Relaxed structures: P42/mnm TaO2(100) on F-43m AlSb(111)B

9 cells of TaO2(100) on 8 of AlSb(111)B, with [001] along [10-1]; the film is strained by +1.8% and +1.7% in the plane and −2.6% along its normal. The learned potential PET-MAD placed the film on the substrate, for up to three pairs of terminations. DFT then relaxed up to 6 Å on each side of the interface, with the rest of the substrate held and the rest of the film rigid, and the same atoms of each slab alone.

The interface (56 Al, 90 O, 56 Sb and 45 Ta atoms), relaxed in r2SCAN+rVV10:
247
Lattice="8.7189 0 0 0 15.1016 0 0 0 50.4" pbc="T T F"
Sb 4.366 0.295 7.488
Al 0.006 2.696 7.53
Sb 2.45 3.615 7.486
Sb 6.287 3.62 7.488
Al 2.02 6.187 7.534
Al 6.704 6.192 7.527
Sb 0.006 7.846 7.488
Al 4.365 10.246 7.53
Sb 1.928 11.171 7.488
Sb 6.809 11.166 7.486
Al 2.344 13.743 7.527
Al 6.379 13.738 7.534
Sb 4.363 7.543 7.621
Sb 0.004 15.094 7.621
Al 4.37 0.004 10.174
Al 2.187 3.78 10.172
Al 6.548 3.781 10.173
Al 0.01 7.555 10.174
Al 2.188 11.332 10.173
Al 6.546 11.33 10.172
Al 0.009 0.005 10.329
Al 4.369 7.556 10.329
Sb 2.207 1.273 11.137
Sb 6.532 1.274 11.137
Sb 0.009 5.04 11.114
Sb 4.367 5.019 11.137
Sb 2.173 8.825 11.137
Sb 6.566 8.823 11.137
Sb 0.007 12.57 11.137
Sb 4.368 12.591 11.114
Al 2.18 1.258 13.792
Al 6.539 1.258 13.792
Al 0 5.034 13.792
Al 4.359 5.034 13.792
Al 2.18 8.809 13.792
Al 6.539 8.809 13.792
Al 0 12.585 13.792
Al 4.359 12.585 13.792
Sb 0 2.517 14.681
Sb 4.359 2.517 14.681
Sb 2.18 6.292 14.681
Sb 6.539 6.292 14.681
Sb 0 10.068 14.681
Sb 4.359 10.068 14.681
Sb 2.18 13.843 14.681
Sb 6.539 13.843 14.681
Al 0 2.517 17.351
Al 4.359 2.517 17.351
Al 2.18 6.292 17.351
Al 6.539 6.292 17.351
Al 0 10.068 17.351
Al 4.359 10.068 17.351
Al 2.18 13.843 17.351
Al 6.539 13.843 17.351
Sb 0 0 18.241
Sb 4.359 0 18.241
Sb 2.18 3.775 18.241
Sb 6.539 3.775 18.241
Sb 0 7.551 18.241
Sb 4.359 7.551 18.241
Sb 2.18 11.326 18.241
Sb 6.539 11.326 18.241
Al 0 0 20.91
Al 4.359 0 20.91
Al 2.18 3.775 20.91
Al 6.539 3.775 20.91
Al 0 7.551 20.91
Al 4.359 7.551 20.91
Al 2.18 11.326 20.91
Al 6.539 11.326 20.91
Sb 2.18 1.258 21.8
Sb 6.539 1.258 21.8
Sb 0 5.034 21.8
Sb 4.359 5.034 21.8
Sb 2.18 8.809 21.8
Sb 6.539 8.809 21.8
Sb 0 12.585 21.8
Sb 4.359 12.585 21.8
Al 2.18 1.258 24.47
Al 6.539 1.258 24.47
Al 0 5.034 24.47
Al 4.359 5.034 24.47
Al 2.18 8.809 24.47
Al 6.539 8.809 24.47
Al 0 12.585 24.47
Al 4.359 12.585 24.47
Sb 0.006 2.524 25.13
Sb 4.361 2.544 25.269
Sb 6.543 13.825 25.264
Sb 8.675 10.046 25.396
Sb 2.18 13.865 25.379
Sb 2.17 6.276 25.484
Sb 6.538 6.284 25.464
Sb 4.398 10.053 25.455
Al 0.078 2.475 27.697
Al 4.425 2.574 27.892
Al 6.548 13.735 27.886
Al 8.538 9.962 28.101
Al 2.187 13.879 28.063
Al 2.153 6.129 28.236
Al 6.525 6.209 28.203
Al 4.488 9.96 28.203
Sb 2.135 11.243 28.472
Sb 4.447 0.1 28.687
Sb 8.658 0.083 28.716
Sb 6.719 3.607 28.814
Sb 2.152 3.497 28.947
Sb 4.322 7.392 29.241
Sb 8.683 7.442 29.254
Sb 6.562 11.446 29.325
Al 6.532 0.745 30.343
Al 1.769 10.645 30.973
O 3.392 13.306 30.96
O 0.257 13.526 31.074
O 0.122 4.144 31.259
O 6.12 8.942 31.304
O 6.142 14.422 31.35
O 3.082 9.498 31.383
O 0.399 9.578 31.458
O 3.285 4.088 31.629
O 5.762 4.076 31.594
Ta 7.317 3.06 31.695
Ta 1.591 3.236 31.933
Ta 7.727 8.293 32.032
Ta 1.82 13.097 32.02
Ta 4.454 8.224 32.117
Ta 7.386 13.03 32.124
Ta 1.771 8.108 32.233
Ta 4.736 13.341 32.354
O 0.215 1.985 32.739
Ta 4.52 3.223 32.737
O 3.011 1.951 32.981
O 6.064 7.079 33.041
O 6.069 2.012 33.089
O 0.163 7.01 33.109
O 3.266 6.972 33.2
O 0.196 12.104 33.208
O 5.975 12.047 33.265
O 3.233 12.187 33.315
O 1.671 4.513 33.514
O 1.701 14.514 33.518
O 7.498 14.489 33.494
O 7.424 4.53 33.588
O 7.538 9.536 33.578
O 4.591 9.653 33.633
O 4.594 14.796 33.612
O 1.748 9.463 33.691
O 4.583 4.627 33.95
Ta 0.209 0.593 34.457
Ta 0.227 5.598 34.516
Ta 6.189 5.761 34.509
Ta 2.942 0.586 34.554
Ta 6.244 0.608 34.562
Ta 2.94 5.683 34.644
Ta 6.17 10.605 34.603
Ta 0.274 10.692 34.56
Ta 3.084 10.707 34.592
O 4.573 1.688 35.423
O 1.656 1.72 35.561
O 7.55 1.712 35.599
O 1.577 6.732 35.631
O 4.601 6.663 35.57
O 7.494 6.709 35.608
O 4.633 11.623 35.623
O 1.697 11.686 35.702
O 7.488 11.692 35.665
O 0.233 14.248 35.921
O 3.148 14.28 35.94
O 6.038 14.262 35.931
O 0.216 4.194 35.98
O 3.136 4.23 36.017
O 6.063 4.22 36.011
O 0.219 9.212 35.969
O 3.16 9.228 35.989
O 6.025 9.185 35.961
Ta 1.686 3.146 36.985
Ta 4.592 3.146 36.985
Ta 7.498 3.146 36.985
Ta 1.686 8.18 36.985
Ta 4.592 8.18 36.985
Ta 7.498 8.18 36.985
Ta 1.686 13.214 36.985
Ta 4.592 13.214 36.985
Ta 7.498 13.214 36.985
O 0.229 2.109 38.069
O 3.136 2.109 38.069
O 6.042 2.109 38.069
O 0.229 7.143 38.069
O 3.136 7.143 38.069
O 6.042 7.143 38.069
O 0.229 12.177 38.069
O 3.136 12.177 38.069
O 6.042 12.177 38.069
O 1.685 4.575 38.392
O 4.592 4.575 38.392
O 7.498 4.575 38.392
O 1.685 9.609 38.392
O 4.592 9.609 38.392
O 7.498 9.609 38.392
O 1.685 14.643 38.392
O 4.592 14.643 38.392
O 7.498 14.643 38.392
Ta 0.234 0.651 39.39
Ta 3.14 0.651 39.39
Ta 6.046 0.651 39.39
Ta 0.234 5.685 39.39
Ta 3.14 5.685 39.39
Ta 6.046 5.685 39.39
Ta 0.234 10.719 39.39
Ta 3.14 10.719 39.39
Ta 6.046 10.719 39.39
O 1.683 1.711 40.505
O 4.589 1.711 40.505
O 7.495 1.711 40.505
O 1.683 6.745 40.505
O 4.589 6.745 40.505
O 7.495 6.745 40.505
O 1.683 11.779 40.505
O 4.589 11.779 40.505
O 7.495 11.779 40.505
O 0.227 4.351 40.942
O 3.133 4.351 40.942
O 6.04 4.351 40.942
O 0.227 9.385 40.942
O 3.133 9.385 40.942
O 6.04 9.385 40.942
O 0.227 14.419 40.942
O 3.133 14.419 40.942
O 6.04 14.419 40.942
Ta 1.683 3.157 41.747
Ta 4.589 3.157 41.747
Ta 7.495 3.157 41.747
Ta 1.683 8.191 41.747
Ta 4.589 8.191 41.747
Ta 7.495 8.191 41.747
Ta 1.683 13.224 41.747
Ta 4.589 13.224 41.747
Ta 7.495 13.224 41.747
O 0.23 2.818 42.985
O 3.136 2.818 42.985
O 6.042 2.818 42.985
O 0.23 7.852 42.985
O 3.136 7.852 42.985
O 6.042 7.852 42.985
O 0.23 12.886 42.985
O 3.136 12.886 42.985
O 6.042 12.886 42.985

The strained slab of P42/mnm TaO2(100) alone (90 O and 45 Ta atoms), relaxed in r2SCAN+rVV10:
135
Lattice="8.7189 0 0 0 15.1016 0 0 0 25.6" pbc="T T F"
O 3.139 13.147 6.637
O 0.212 3.002 6.659
O 6.117 8.169 6.753
O 0.182 8.698 7.027
O 3.172 8.704 7.032
O 3.144 3.727 7.091
O 6.016 3.688 7.093
O 6.08 13.747 7.09
O 0.193 13.784 7.107
Ta 1.554 2.994 8.049
Ta 1.678 8.176 8.026
Ta 1.808 13.072 8.037
Ta 4.463 13.069 8.05
Ta 7.608 2.979 8.071
Ta 4.734 8.015 8.076
Ta 4.577 3.252 8.196
Ta 7.39 8.152 8.227
Ta 7.494 13.295 8.221
O 3.123 11.775 8.843
O 0.212 1.727 8.939
O 3.159 1.895 8.85
O 5.984 1.907 8.915
O 0.224 6.918 8.86
O 3.089 6.89 8.86
O 0.216 11.964 8.887
O 6.048 11.968 8.903
O 6.048 6.786 8.963
O 1.682 4.425 9.344
O 4.596 14.501 9.34
O 7.503 4.418 9.358
O 1.638 9.464 9.386
O 4.61 9.464 9.363
O 1.694 14.482 9.363
O 4.582 4.58 9.54
O 7.474 9.632 9.467
O 7.481 14.646 9.538
Ta 3.144 0.516 10.412
Ta 0.24 5.549 10.411
Ta 0.417 0.529 10.527
Ta 5.874 0.564 10.485
Ta 2.967 5.603 10.472
Ta 6.229 5.559 10.529
Ta 0.362 10.64 10.482
Ta 3.126 10.552 10.457
Ta 5.866 10.63 10.472
O 7.495 1.53 11.406
O 4.592 6.566 11.401
O 7.486 11.627 11.378
O 1.725 1.649 11.5
O 4.563 1.666 11.479
O 1.657 6.701 11.473
O 7.532 6.681 11.504
O 1.683 11.715 11.495
O 4.549 11.706 11.503
O 0.225 4.1 11.831
O 3.128 4.143 11.836
O 6.03 4.099 11.827
O 3.136 9.104 11.828
O 0.216 9.177 11.832
O 6.037 9.174 11.82
O 0.198 14.169 11.825
O 3.143 14.178 11.842
O 6.042 14.2 11.829
Ta 1.677 3.083 12.882
Ta 4.583 3.083 12.882
Ta 7.49 3.083 12.882
Ta 1.677 8.117 12.882
Ta 4.583 8.117 12.882
Ta 7.49 8.117 12.882
Ta 1.677 13.151 12.882
Ta 4.583 13.151 12.882
Ta 7.49 13.151 12.882
O 0.221 2.046 13.966
O 3.127 2.046 13.966
O 6.033 2.046 13.966
O 0.221 7.08 13.966
O 3.127 7.08 13.966
O 6.033 7.08 13.966
O 0.221 12.114 13.966
O 3.127 12.114 13.966
O 6.033 12.114 13.966
O 1.677 4.512 14.289
O 4.583 4.512 14.289
O 7.489 4.512 14.289
O 1.677 9.546 14.289
O 4.583 9.546 14.289
O 7.489 9.546 14.289
O 1.677 14.58 14.289
O 4.583 14.58 14.289
O 7.489 14.58 14.289
Ta 0.225 0.588 15.288
Ta 3.131 0.588 15.288
Ta 6.038 0.588 15.288
Ta 0.225 5.622 15.288
Ta 3.131 5.622 15.288
Ta 6.038 5.622 15.288
Ta 0.225 10.656 15.288
Ta 3.131 10.656 15.288
Ta 6.038 10.656 15.288
O 1.674 1.648 16.403
O 4.58 1.648 16.403
O 7.487 1.648 16.403
O 1.674 6.682 16.403
O 4.58 6.682 16.403
O 7.487 6.682 16.403
O 1.674 11.716 16.403
O 4.58 11.716 16.403
O 7.487 11.716 16.403
O 0.218 4.288 16.839
O 3.125 4.288 16.839
O 6.031 4.288 16.839
O 0.218 9.322 16.839
O 3.125 9.322 16.839
O 6.031 9.322 16.839
O 0.218 14.356 16.839
O 3.125 14.356 16.839
O 6.031 14.356 16.839
Ta 1.674 3.094 17.644
Ta 4.58 3.094 17.644
Ta 7.487 3.094 17.644
Ta 1.674 8.127 17.644
Ta 4.58 8.127 17.644
Ta 7.487 8.127 17.644
Ta 1.674 13.161 17.644
Ta 4.58 13.161 17.644
Ta 7.487 13.161 17.644
O 0.221 2.755 18.883
O 3.127 2.755 18.883
O 6.034 2.755 18.883
O 0.221 7.789 18.883
O 3.127 7.789 18.883
O 6.034 7.789 18.883
O 0.221 12.822 18.883
O 3.127 12.822 18.883
O 6.034 12.822 18.883

The interface (56 Al, 90 O, 56 Sb and 45 Ta atoms), relaxed in r2SCAN+rVV10:
247
Lattice="8.7189 0 0 0 15.1016 0 0 0 50.4" pbc="T T F"
Sb 2.175 6.284 6.6
Sb 6.535 13.835 6.6
Al 2.188 4.047 8.302
Al 0.244 7.416 8.299
Al 4.115 7.406 8.287
Al 6.547 11.598 8.302
Al 4.604 14.967 8.299
Al 8.474 14.957 8.287
Sb 2.177 1.253 8.822
Sb 6.536 8.803 8.822
Al 6.552 3.776 9.227
Al 2.193 11.327 9.227
Sb 6.549 1.225 9.522
Sb 0.04 5.056 9.522
Sb 4.342 5.051 9.523
Sb 2.189 8.776 9.522
Sb 4.399 12.607 9.522
Sb 8.702 12.601 9.523
Al 2.178 1.259 11.787
Al 6.537 8.809 11.787
Al 6.54 1.268 12.159
Al 4.369 5.029 12.159
Al 8.71 5.028 12.159
Al 2.181 8.819 12.159
Al 0.009 12.58 12.159
Al 4.351 12.579 12.159
Sb 0 2.517 12.939
Sb 4.359 2.517 12.939
Sb 2.18 6.292 12.939
Sb 6.539 6.292 12.939
Sb 0 10.068 12.939
Sb 4.359 10.068 12.939
Sb 2.18 13.843 12.939
Sb 6.539 13.843 12.939
Al 0 2.517 15.608
Al 4.359 2.517 15.608
Al 2.18 6.292 15.608
Al 6.539 6.292 15.608
Al 0 10.068 15.608
Al 4.359 10.068 15.608
Al 2.18 13.843 15.608
Al 6.539 13.843 15.608
Sb 0 0 16.498
Sb 4.359 0 16.498
Sb 2.18 3.775 16.498
Sb 6.539 3.775 16.498
Sb 0 7.551 16.498
Sb 4.359 7.551 16.498
Sb 2.18 11.326 16.498
Sb 6.539 11.326 16.498
Al 0 0 19.168
Al 4.359 0 19.168
Al 2.18 3.775 19.168
Al 6.539 3.775 19.168
Al 0 7.551 19.168
Al 4.359 7.551 19.168
Al 2.18 11.326 19.168
Al 6.539 11.326 19.168
Sb 2.18 1.258 20.058
Sb 6.539 1.258 20.058
Sb 0 5.034 20.058
Sb 4.359 5.034 20.058
Sb 2.18 8.809 20.058
Sb 6.539 8.809 20.058
Sb 0 12.585 20.058
Sb 4.359 12.585 20.058
Al 2.18 1.258 22.727
Al 6.539 1.258 22.727
Al 0 5.034 22.727
Al 4.359 5.034 22.727
Al 2.18 8.809 22.727
Al 6.539 8.809 22.727
Al 0 12.585 22.727
Al 4.359 12.585 22.727
Sb 0 2.517 23.617
Sb 4.359 2.517 23.617
Sb 2.18 6.292 23.617
Sb 6.539 6.292 23.617
Sb 0 10.068 23.617
Sb 4.359 10.068 23.617
Sb 2.18 13.843 23.617
Sb 6.539 13.843 23.617
Al 8.701 10.043 26.184
Al 4.365 10.16 26.248
Al 0.168 2.565 26.347
Al 2.102 6.286 26.251
Al 6.636 6.33 26.289
Al 2.224 13.846 26.301
Al 6.49 13.922 26.339
Al 4.393 2.449 26.41
Sb 4.332 7.586 26.861
Sb 2.11 11.311 27.047
Sb 6.652 3.785 27.062
Sb 6.6 11.36 27.111
Sb 0.007 7.647 27.235
Sb 0.051 15.096 27.23
Sb 2.334 3.877 27.433
Sb 4.302 15.005 27.515
Sb 3.193 7.942 29.408
Al 1.839 10.418 29.521
Al 7.162 3.865 29.643
Al 6.595 10.803 29.7
Al 8.261 14.853 29.842
Al 2.68 5.155 29.909
Al 8.543 8.603 29.959
Al 5.713 8.303 30.273
Al 4.396 14.25 30.407
Sb 6.25 1.418 30.521
Sb 5.387 5.666 30.483
Sb 0.117 5.925 30.512
Sb 4.103 11.531 30.567
O 0.359 0.278 31.349
Sb 8.403 12.341 31.301
O 2.725 4.287 31.534
O 3.042 14.628 31.646
O 8.455 8.94 31.8
O 5.634 8.863 32.013
O 5.478 14.093 31.978
O 2.691 9.009 32.055
O 8.51 3.484 32.338
O 5.58 3.463 32.479
Ta 7.366 14.882 32.601
Ta 7.094 4.699 32.701
Ta 1.307 4.677 32.916
Ta 4.18 9.752 32.923
Ta 7.169 10.055 32.913
Ta 1.339 14.69 32.927
Ta 4.131 4.643 32.972
Ta 1.108 9.82 32.957
Ta 4.206 14.796 33.255
O 2.693 5.965 33.752
O 5.667 0.799 33.905
O 8.642 0.776 33.873
O 2.673 0.876 33.883
O 5.606 5.79 33.893
O 8.521 5.792 33.872
O 2.698 10.826 33.928
O 5.489 10.954 33.867
O 1.218 8.333 34.223
O 7.08 8.487 34.241
O 8.696 10.806 34.211
O 7.037 13.549 34.181
O 4.159 8.285 34.347
O 1.374 13.28 34.28
O 1.307 3.322 34.374
O 7.094 3.489 34.444
O 4.086 13.295 34.387
O 4.096 3.239 34.466
Ta 5.753 7.276 35.229
Ta 8.432 7.263 35.225
Ta 8.448 2.228 35.275
Ta 5.774 2.279 35.284
Ta 2.628 7.264 35.292
Ta 5.789 12.348 35.268
Ta 8.348 12.386 35.274
Ta 2.626 2.234 35.399
Ta 2.646 12.176 35.423
O 4.152 1.222 36.287
O 1.276 6.219 36.32
O 4.118 6.275 36.255
O 4.178 11.32 36.312
O 1.246 1.193 36.383
O 7.059 1.194 36.4
O 7.052 6.204 36.371
O 7.048 11.295 36.431
O 1.22 11.37 36.436
O 2.684 8.757 36.631
O 2.698 3.675 36.738
O 5.585 3.668 36.731
O 8.557 3.677 36.719
O 5.606 8.734 36.676
O 8.53 8.749 36.667
O 2.709 13.736 36.708
O 5.567 13.796 36.659
O 8.562 13.819 36.661
Ta 1.251 4.74 37.718
Ta 4.158 4.74 37.718
Ta 7.064 4.74 37.718
Ta 1.251 9.774 37.718
Ta 4.158 9.774 37.718
Ta 7.064 9.774 37.718
Ta 1.251 14.808 37.718
Ta 4.158 14.808 37.718
Ta 7.064 14.808 37.718
O 2.701 0.744 38.802
O 5.608 0.744 38.802
O 8.514 0.744 38.802
O 2.701 5.778 38.802
O 5.608 5.778 38.802
O 8.514 5.778 38.802
O 2.701 10.812 38.802
O 5.608 10.812 38.802
O 8.514 10.812 38.802
O 1.251 3.311 39.125
O 4.157 3.311 39.125
O 7.064 3.311 39.125
O 1.251 8.345 39.125
O 4.157 8.345 39.125
O 7.064 8.345 39.125
O 1.251 13.379 39.125
O 4.157 13.379 39.125
O 7.064 13.379 39.125
Ta 2.706 2.202 40.123
Ta 5.612 2.202 40.123
Ta 8.518 2.202 40.123
Ta 2.706 7.236 40.123
Ta 5.612 7.236 40.123
Ta 8.518 7.236 40.123
Ta 2.706 12.27 40.123
Ta 5.612 12.27 40.123
Ta 8.518 12.27 40.123
O 1.248 1.142 41.238
O 4.155 1.142 41.238
O 7.061 1.142 41.238
O 1.248 6.176 41.238
O 4.155 6.176 41.238
O 7.061 6.176 41.238
O 1.248 11.21 41.238
O 4.155 11.21 41.238
O 7.061 11.21 41.238
O 2.699 3.535 41.675
O 5.605 3.535 41.675
O 8.511 3.535 41.675
O 2.699 8.569 41.675
O 5.605 8.569 41.675
O 8.511 8.569 41.675
O 2.699 13.603 41.675
O 5.605 13.603 41.675
O 8.511 13.603 41.675
Ta 1.248 4.73 42.48
Ta 4.155 4.73 42.48
Ta 7.061 4.73 42.48
Ta 1.248 9.764 42.48
Ta 4.155 9.764 42.48
Ta 7.061 9.764 42.48
Ta 1.248 14.798 42.48
Ta 4.155 14.798 42.48
Ta 7.061 14.798 42.48
O 2.701 0.035 43.719
O 5.608 0.035 43.719
O 8.514 0.035 43.719
O 2.701 5.069 43.719
O 5.608 5.069 43.719
O 8.514 5.069 43.719
O 2.701 10.103 43.719
O 5.608 10.103 43.719
O 8.514 10.103 43.719
